Relaxed structures: amorphous Si50K30Na20 oxide

A learned potential made each cell by melting and quenching, and DFT then relaxed it at 0 K.

A cell of the glass, with its volume free (K13Na9O55Si22), relaxed in r2SCAN+rVV10:
99
Lattice="11.7144 0 0 0 11.7144 0 0 0 11.7144" pbc="T T T"
Na 11.199 10.452 0.231
O 11.145 1.066 0.253
O 3.242 7.442 0.401
O 0.562 3.581 0.595
O 1.781 10.369 0.72
O 8.156 2.752 0.799
K 0.738 6.256 0.92
O 9.036 10.647 1.138
Si 11.668 2.232 1.188
O 3.995 4.009 1.196
Si 4.634 2.553 1.252
Si 8.835 5.868 1.253
O 7.357 6.596 1.363
O 10.03 6.868 1.389
O 3.483 1.403 1.498
Si 3.538 7.604 1.94
O 6.894 9.155 2.084
Si 8.872 3.087 2.213
Si 2.088 10.15 2.245
Si 7.901 10.466 2.204
O 6.9 0.06 2.29
O 0.983 1.626 2.337
O 10.419 2.649 2.262
O 5.097 7.233 2.352
O 5.74 2.438 2.459
Na 1.943 4.043 2.524
O 8.792 4.705 2.457
Si 6.672 7.596 2.459
O 3.319 9.109 2.554
Si 2.502 1.299 2.815
O 2.58 6.61 2.815
O 0.717 9.58 2.986
K 10.694 0.165 3.218
O 2.547 11.423 3.202
Si 6.707 1.375 3.27
O 8.151 2.214 3.374
K 4.855 4.875 3.691
Na 10.369 6.54 3.68
O 8.505 10.349 3.733
O 2.922 2.341 3.925
O 0.587 5.361 3.893
O 7.22 7.239 3.955
K 5.078 10.287 4.207
Si 1.824 6.305 4.29
O 10.484 8.797 4.5
Si 0.386 9.107 4.508
O 6.185 0.976 4.695
O 1.247 7.797 4.862
Si 9.199 9.687 5.024
K 10.414 3.424 5.19
O 2.932 5.709 5.246
Na 4.407 1.873 5.413
O 0.62 10.368 5.509
Si 6.944 7.726 5.556
O 5.482 8.226 5.778
O 8.138 8.826 5.843
K 1.573 3.552 5.945
O 10.071 6.324 5.942
O 9.783 10.915 5.906
O 11.565 1.174 6.078
Si 11.303 11.366 6.369
O 7.399 6.468 6.523
O 8.551 4.176 6.864
Si 8.813 5.719 6.918
K 3.139 7.538 7.066
O 3.68 2.704 7.209
K 5.942 4.196 7.295
Si 10.906 6.918 7.272
O 0.623 6.195 7.439
O 11.156 8.495 7.442
K 2.51 0.147 7.513
K 8.46 1.702 7.735
O 11.502 10.982 7.948
O 9.619 6.407 8.244
O 11.693 3.83 8.377
O 1.839 9.42 8.53
O 2.472 4.671 8.599
Si 0.237 9.478 8.578
Si 3.214 3.17 8.656
Si 0.869 5.103 8.693
O 6.256 1.664 9.061
K 11.601 1.518 9.374
O 2.437 2.071 9.522
O 4.519 3.678 9.592
O 11.344 9.223 10.034
Si 5.724 2.682 10.118
O 9.21 2.71 10.133
O 0.577 5.88 10.075
Na 10.333 7.24 10.412
O 6.8 3.89 10.534
Na 10.929 4.123 10.52
Na 1.895 8.646 10.751
K 3.395 0.068 10.947
Si 8.293 3.568 11.07
Na 2.425 3.863 11.154
K 5.179 5.872 11.347
Na 8.948 0.747 11.522
O 8.906 5.051 11.525
O 5.271 2.02 11.552

A cell of the glass, with its volume free (K13Na9O55Si22), relaxed in r2SCAN+rVV10:
99
Lattice="11.3871 0 0 0 11.3871 0 0 0 11.3871" pbc="T T T"
K 8.548 2.979 0.507
Si 0.982 0.452 0.581
O 8.405 0.264 0.85
K 4.64 0.757 0.985
O 2.406 6.119 1.118
K 9.453 8.379 1.138
O 8.701 5.615 1.211
Si 7.213 6.217 1.208
O 10.981 0.137 1.373
Na 2.186 3.893 1.546
O 6.088 4.989 1.518
Na 1.354 8.238 1.521
Na 10.959 5.515 1.608
O 2.027 0.998 1.774
O 11.335 3.298 1.806
O 6.378 2.361 2.01
Si 9.508 0.184 2.081
O 6.951 7.412 2.232
Si 5.83 3.734 2.525
O 9.481 1.684 2.844
O 4.167 3.684 2.751
K 4.257 6.726 2.872
O 11.047 7.289 2.915
O 9.136 10.392 3.043
Si 10.855 2.557 3.101
Si 1.874 0.784 3.365
Na 6.499 9.221 3.484
O 0.477 1.449 3.839
O 1.945 10.634 3.818
O 1.917 4.05 3.886
O 6.351 4.171 4.042
K 8.711 5.697 3.991
O 1.988 7.991 3.965
O 4.301 9.289 3.976
O 3.083 1.636 4.092
Si 3.314 3.253 4.065
O 10.69 3.694 4.323
Si 0.409 7.494 4.307
K 7.437 1.165 4.393
Si 2.795 9.343 4.451
Na 9.083 8.933 4.698
Si 0.678 4.375 4.923
O 0.512 5.965 5.071
O 11.17 8.503 5.348
O 4.092 3.695 5.391
O 7.112 10.135 5.461
Si 5.733 3.907 5.552
K 11.278 10.996 5.778
O 8.368 7.146 6.002
O 2.698 9.557 6.064
O 6.32 2.66 6.284
O 1.122 3.593 6.273
O 5.851 5.342 6.301
Na 5.069 9.613 6.337
O 8.953 0.292 6.753
Si 7.78 10.617 6.838
K 4.085 1.472 7.199
O 3.648 6.436 7.305
O 6.014 7.745 7.269
Si 7.7 7.74 7.288
Si 5.247 6.308 7.426
K 10.643 7.149 7.376
O 8.227 9.231 7.665
Si 2.405 9.52 7.697
K 8.347 2.803 7.776
O 6.487 11.165 7.782
Si 0.807 3.888 7.859
O 1.24 5.475 8.007
O 1.694 8.031 8.043
O 1.352 10.647 8.107
O 10.7 3.636 8.256
Si 2.375 6.586 8.315
O 3.827 9.614 8.427
K 10.694 0.786 8.736
O 1.841 2.941 8.75
O 8.028 6.831 8.655
O 5.607 5.808 8.925
Si 6.451 0.226 9.344
Si 7.111 5.871 9.638
O 7.943 0.931 9.739
O 5.126 0.996 9.696
Na 5.416 8.563 9.718
Na 2.993 11.37 9.725
O 7.689 4.425 9.826
O 2.833 6.383 9.854
Na 0.346 9.245 9.965
K 10.097 5.305 10.111
Si 1.756 2.942 10.42
O 9.64 10.169 10.386
O 6.823 10.341 10.411
K 5.295 3.534 10.473
Si 8.36 11.002 10.729
O 1.176 4.461 10.79
O 0.743 1.68 10.859
O 6.824 6.706 11.026
O 0.455 7.046 10.951
Si 1.729 6.06 11.069
O 3.115 2.669 11.152
O 1.625 10.531 11.35

A cell of the glass, with its volume free (K13Na9O55Si22), relaxed in r2SCAN+rVV10:
99
Lattice="11.6664 0 0 0 11.6664 0 0 0 11.6664" pbc="T T T"
O 1.42 3.546 0.114
O 5.547 9.615 0.108
O 2.919 10.102 0.064
K 3.638 1.031 0.226
Si 8.634 11.459 0.22
O 6.015 4.934 0.387
K 1.895 6.365 0.408
O 10.556 3.313 0.691
O 8.794 6.376 0.81
O 11.127 7.573 0.904
K 0.373 11.122 0.878
O 7.944 10.188 1.026
O 8.774 0.963 1.32
Na 4.777 6.518 1.294
Si 0.38 3.32 1.415
Na 8.242 4.165 1.375
Si 6.519 9.537 1.374
O 6.814 7.95 1.718
O 0.429 4.724 2.23
Si 8.14 7.054 2.158
O 0.661 2.028 2.263
Si 10.944 8.065 2.475
K 2.888 9.58 2.611
O 3.961 0.506 2.73
O 9.291 8.103 2.732
O 5.767 10.137 2.694
O 6.59 0.966 2.794
O 3.392 4.252 2.799
Si 8.237 1.261 2.86
O 0.026 9.382 2.891
K 5.822 3.606 2.961
O 3.23 6.947 2.974
O 8.396 2.827 3.117
Si 5.372 0 3.229
O 7.73 5.951 3.203
Na 2.649 2.227 3.259
O 11.399 6.852 3.502
Si 0.193 5.293 3.749
Si 3.139 5.52 3.724
Na 10.58 2.265 3.844
O 9.004 0.401 3.967
O 1.639 5.388 4.501
K 5.908 7.525 4.474
Na 9.478 9.946 4.462
O 10.784 4.527 4.631
Na 9.421 6.575 4.699
O 5.345 11.558 4.876
O 4.143 5.589 5.037
K 1.839 8.1 5.174
K 8.052 4.147 5.271
O 4.189 9.221 5.708
O 5.466 3.367 5.754
O 6.873 9.7 5.825
Si 5.357 10.259 5.912
O 8.936 8.122 6.072
Si 5.086 4.858 6.185
K 7.709 0.808 6.255
Na 4.506 1.53 6.251
O 6.302 5.835 6.485
Si 8.071 9.175 6.949
K 11.546 4.02 7.114
O 5.266 11.116 7.335
O 0.944 1.537 7.392
O 8.902 10.505 7.371
O 4.044 4.935 7.555
Na 8.147 6.449 7.63
O 8.861 4.1 7.811
K 4.815 7.578 7.943
O 3.423 2.439 8.041
O 7.305 8.489 8.201
Si 2.178 1.356 8.331
O 2.93 11.587 8.369
K 10.462 0.501 8.67
Si 3.513 3.945 8.682
Si 4.448 11.114 8.728
O 7.411 2.046 8.877
Si 7.994 3.611 9.022
O 1.959 4.257 9.188
O 6.698 4.522 9.464
O 4.378 9.711 9.485
Na 8.871 9.655 9.541
O 5.178 0.615 9.604
O 11.325 3.234 9.825
O 1.809 1.703 9.934
Si 6.571 1.301 10.086
O 4.275 4.002 10.111
Si 1.24 3.198 10.21
O 9.493 7.751 10.316
O 8.82 3.621 10.472
K 6.841 7.284 10.513
O 7.457 0.191 10.79
Si 5.778 4.063 10.774
Si 10.323 3.962 10.893
O 10.753 5.518 10.957
O 6.116 2.476 11.117
O 4.002 7.617 11.072
Si 4.061 9.212 11.075
O 9.928 11.104 11.067
Si 10.037 6.915 11.502

A cell of the glass, with its volume free (K14Na8O55Si22), relaxed in r2SCAN+rVV10:
99
Lattice="11.4722 0 0 0 11.4722 0 0 0 11.4722" pbc="T T T"
O 11.42 7.213 0.106
O 1.749 5.304 0.207
O 4.6 7.343 0.287
Na 2.475 3.224 0.501
O 0.582 9.78 0.612
O 9.079 4.225 0.849
Si 0.802 6.199 1.096
O 4.592 3.882 1.24
Si 8.823 9.112 1.33
K 8.53 1.547 1.441
O 7.951 10.428 1.478
O 8.139 7.725 1.641
Na 3.63 5.842 1.67
O 11.014 2.743 1.8
O 11.231 5.393 2.026
O 1.741 7.18 2.012
O 2.041 1.773 2.065
Si 10.106 4.125 2.064
K 4.813 1.303 2.174
Si 0.119 10.109 2.165
K 5.849 8.687 2.337
O 10.201 9.273 2.339
O 11.356 0.191 2.479
Si 0.56 1.763 2.666
K 6.818 4.162 2.985
O 1.235 9.469 3.176
O 9.51 4.179 3.544
Si 1.595 7.88 3.484
O 7.076 1.509 3.713
K 9.369 6.938 3.871
O 3.166 7.775 4.038
K 8.629 10.501 4.12
O 0.464 2.113 4.231
Na 2.834 2.324 4.227
O 3.533 0.141 4.339
O 0.596 7.157 4.439
Na 11.441 5.013 4.691
O 4.527 4.043 4.822
O 5.63 10.07 5.086
Si 6.952 1.471 5.276
Na 10.016 2.835 5.255
O 7.603 8.31 5.267
K 1.055 11.255 5.359
Si 4.586 11.301 5.452
Si 3.505 7.421 5.596
O 5.089 7.599 5.845
O 5.453 1.163 5.869
Si 6.257 8.785 5.909
O 7.918 0.362 6.121
Si 3.689 4.403 6.09
O 3.044 5.94 6.061
O 7.695 2.703 6.154
O 2.366 3.398 6.306
O 9.754 5.996 6.274
O 2.638 8.504 6.487
Na 0.336 7.41 6.576
K 7.124 5.214 6.808
O 3.932 10.831 6.903
O 11.398 4.152 7.033
O 11.202 9.488 7.029
Si 8.313 1.542 7.25
O 9.948 1.577 7.294
Si 1.272 3.431 7.528
O 6.408 9.121 7.52
O 4.453 4.289 7.572
K 9.006 8.237 7.571
Si 3.139 9.608 7.584
Si 10.249 5.33 7.652
O 0.881 1.974 8.141
O 1.909 10.297 8.348
Si 0.292 9.982 8.404
O 9.089 4.663 8.54
O 11.181 6.322 8.513
O 7.591 1.503 8.623
Si 10.861 1.423 8.684
O 2.074 4.251 8.732
O 4.029 8.806 8.663
K 5.148 1.115 8.863
Si 3.68 4.47 9.005
Si 5.662 8.961 8.98
O 11.036 11.296 8.974
O 3.879 5.986 9.549
O 6.103 7.455 9.523
Na 1.553 6.538 9.643
O 0.249 8.887 9.642
O 10.25 2.042 9.978
O 5.837 10.16 9.973
Na 8.249 3.172 10.055
O 4.199 3.405 10.112
K 8.165 11.248 10.371
K 11.053 4.284 10.477
Si 5.139 6.537 10.512
O 6.008 5.162 10.814
K 8.51 6.328 10.916
Si 11.17 8.753 11.143
K 3.247 9.575 11.211
O 6.422 2.481 11.319
Si 5.389 3.677 11.345
O 9.587 9.078 11.268

A cell of the glass, with its volume free (K13Na9O55Si22), relaxed in r2SCAN+rVV10:
99
Lattice="11.492 0 0 0 11.492 0 0 0 11.492" pbc="T T T"
O 9.159 1.039 0.079
K 3.743 8.788 0.22
O 1.004 10.173 0.244
Na 0.38 7.008 0.389
O 5.208 3.817 0.468
K 6.637 1.151 0.658
Na 2.354 2.142 0.73
O 0.151 2.02 0.795
K 8.151 4.017 0.864
Si 10.288 1.249 1.165
O 8.086 8.09 1.298
O 10.685 8.712 1.359
Si 0.156 10.015 1.643
O 1.955 7.541 1.887
O 10.779 11.323 1.917
Si 4.856 3.617 2.115
Na 2.458 5.382 2.088
Si 9.39 8.193 2.227
O 3.852 2.375 2.313
O 7.14 10.938 2.334
O 9.585 2.041 2.488
K 5.735 7.31 2.688
O 6.332 3.114 2.77
O 4.502 5.001 2.799
O 9.753 6.716 2.802
O 3.824 9.212 2.899
O 1.178 9.84 2.881
Si 2.359 8.608 3.015
K 1.362 1.714 3.347
O 9.096 9.237 3.386
O 8.072 4.843 3.475
K 4.831 0.047 3.638
Si 7.878 10.387 3.606
O 1.406 4.314 3.719
Si 9.234 1.596 3.991
Si 7.057 3.705 4.133
Si 9.185 5.869 4.103
O 8.933 0.047 4.278
O 8.021 2.455 4.609
O 2.181 8.096 4.59
O 10.448 4.987 4.66
O 7.016 9.823 4.815
O 10.566 1.856 4.943
K 3.619 3.516 4.939
Si 0.547 4.758 4.938
O 8.586 6.718 5.287
O 2.706 0.85 5.396
O 6.202 4.17 5.386
K 0.358 10.818 5.412
Na 9.002 8.881 5.725
O 1.077 6.021 5.843
Si 1.214 7.668 5.816
K 4.939 8.79 5.769
O 11.287 8.342 5.889
O 0.572 3.613 6.168
Si 10.869 2.551 6.368
K 7.539 0.312 6.555
Na 7.051 5.925 6.624
O 4.984 11.346 6.557
Si 3.448 0.247 6.659
Na 10.282 6.474 6.746
O 9.571 3.23 7.054
O 2.097 7.855 7.21
O 2.561 10.443 7.262
O 11.376 1.362 7.388
K 5.612 3.02 7.825
O 3.411 1.373 7.932
O 8.632 9.728 7.915
O 6.794 7.712 8.001
Si 2.549 9.087 8.183
Si 8.993 3.052 8.607
K 1.878 5.426 8.648
O 9.305 7.144 8.65
Si 8.137 8.368 8.579
O 7.816 2.018 8.705
K 5.803 10.312 8.845
Si -0.001 1.569 9.002
O 3.872 8.708 8.951
O 8.696 4.589 9.083
O 1.332 9.338 9.297
Si 2.867 1.517 9.418
O 1.414 2.291 9.384
Na 5.187 6.883 9.383
O 10.359 2.608 9.454
O 4.436 4.757 9.456
O 11.444 0.085 9.673
Si 9.398 5.932 9.762
Na 9.094 11 9.917
O 2.551 0.076 10.153
O 7.936 8.789 10.213
Si 1.187 10.648 10.216
O 10.886 5.685 10.264
O 3.886 2.311 10.362
Si 4.027 3.993 10.795
Na 0.35 3.821 11.045
O 8.343 6.308 10.959
Si 7.473 7.672 11.34
O 2.586 4.374 11.41
O 5.921 7.472 11.436

A cell of the glass, with its volume free (K13Na9O55Si22), relaxed in r2SCAN+rVV10:
99
Lattice="11.5751 0 0 0 11.5751 0 0 0 11.5751" pbc="T T T"
Si 4.289 4.145 0.112
K 0.317 11.265 0.174
Si 9.844 5.404 0.374
O 4.139 5.777 0.46
O 6.927 11.57 0.544
K 4.452 0.848 0.551
O 10.455 3.887 0.629
K 7.849 2.481 0.716
O 11.07 6.481 0.723
O 1.071 2.493 0.798
O 9.351 10.436 0.854
O 2 7.368 1.014
O 7.122 8.917 1.186
Si 7.782 10.401 1.255
O 3.559 3.366 1.415
O 1.486 4.909 1.52
O 8.76 5.59 1.591
Si 0.857 6.368 1.592
Si 1.979 3.394 1.869
K 4.305 9.157 2.102
O 2.451 11.12 2.37
K 9.864 8.498 2.488
Na 11.085 2.48 2.638
O 7.687 10.619 3.006
O 0.472 6.771 3.103
Si 8.591 5.266 3.163
O 7.308 4.224 3.26
Na 4.882 4.69 3.338
Na 6.974 8.199 3.316
O 1.698 2.984 3.358
O 0.674 9.319 3.47
Si 1.43 10.786 3.518
O 0.104 0.243 3.573
O 7.733 1.644 3.668
O 9.872 4.335 3.683
O 2.767 7.835 3.916
O 8.469 6.593 4.018
O 5.303 7.039 4.128
Si 1.154 7.885 4.137
Si 7.867 0.093 4.198
K 3.712 1.353 4.308
Si 7.142 3.015 4.401
O 10.531 2.174 4.847
Si 3.849 6.906 4.784
Si 10.8 0.594 4.897
O 5.644 3 4.853
Na 1.232 4.691 4.926
O 3.33 5.406 4.92
O 9.361 11.422 4.868
O 2.122 10.87 5.011
Si 9.864 3.623 5.193
O 6.755 11.475 5.354
O 0.55 7.55 5.548
O 8.271 3.417 5.552
Na 10.119 6.542 5.615
Na 6.967 6.302 5.718
O 0.036 0.21 6.24
O 10.746 4.411 6.22
O 3.765 7.652 6.268
Si 1.664 11.386 6.507
K 10.374 9.341 6.684
O 5.114 9.973 6.735
K 4.022 3.663 6.834
O 7.719 9.56 6.829
Si 6.598 10.753 6.831
O 2.531 1.065 6.952
O 8.669 7.158 7.202
Si 4.724 8.475 7.258
Na 1.847 7.014 7.406
O 6.086 7.6 7.438
O 1.623 10.15 7.545
Si 7.629 8.192 7.821
K 0.322 2.432 7.977
O 6.594 0.131 8.085
O 2.02 4.693 8.09
Na 4.272 0.274 8.265
K 10.581 5.792 8.49
O 0.267 8.072 8.569
O 3.882 8.578 8.627
Si 0.759 9.553 8.876
O 7.643 8.653 9.336
O 11.159 10.551 9.255
K 9.007 0.196 9.735
Si 2.103 4.731 9.659
Si 3.504 9.37 10.01
O 1.894 9.535 10.105
O 2.313 6.273 10.199
Na 6.457 10.362 10.187
O 4.269 10.727 10.214
O 0.69 4.164 10.291
O 3.322 3.873 10.374
O 10.848 1.892 10.472
K 9.886 8.451 10.542
O 9.181 5.725 10.582
K 6.779 6.793 11.133
O 3.942 8.23 11.149
Si 11.541 3.055 11.253
Si 3.089 6.894 11.468
O 5.757 3.654 11.568
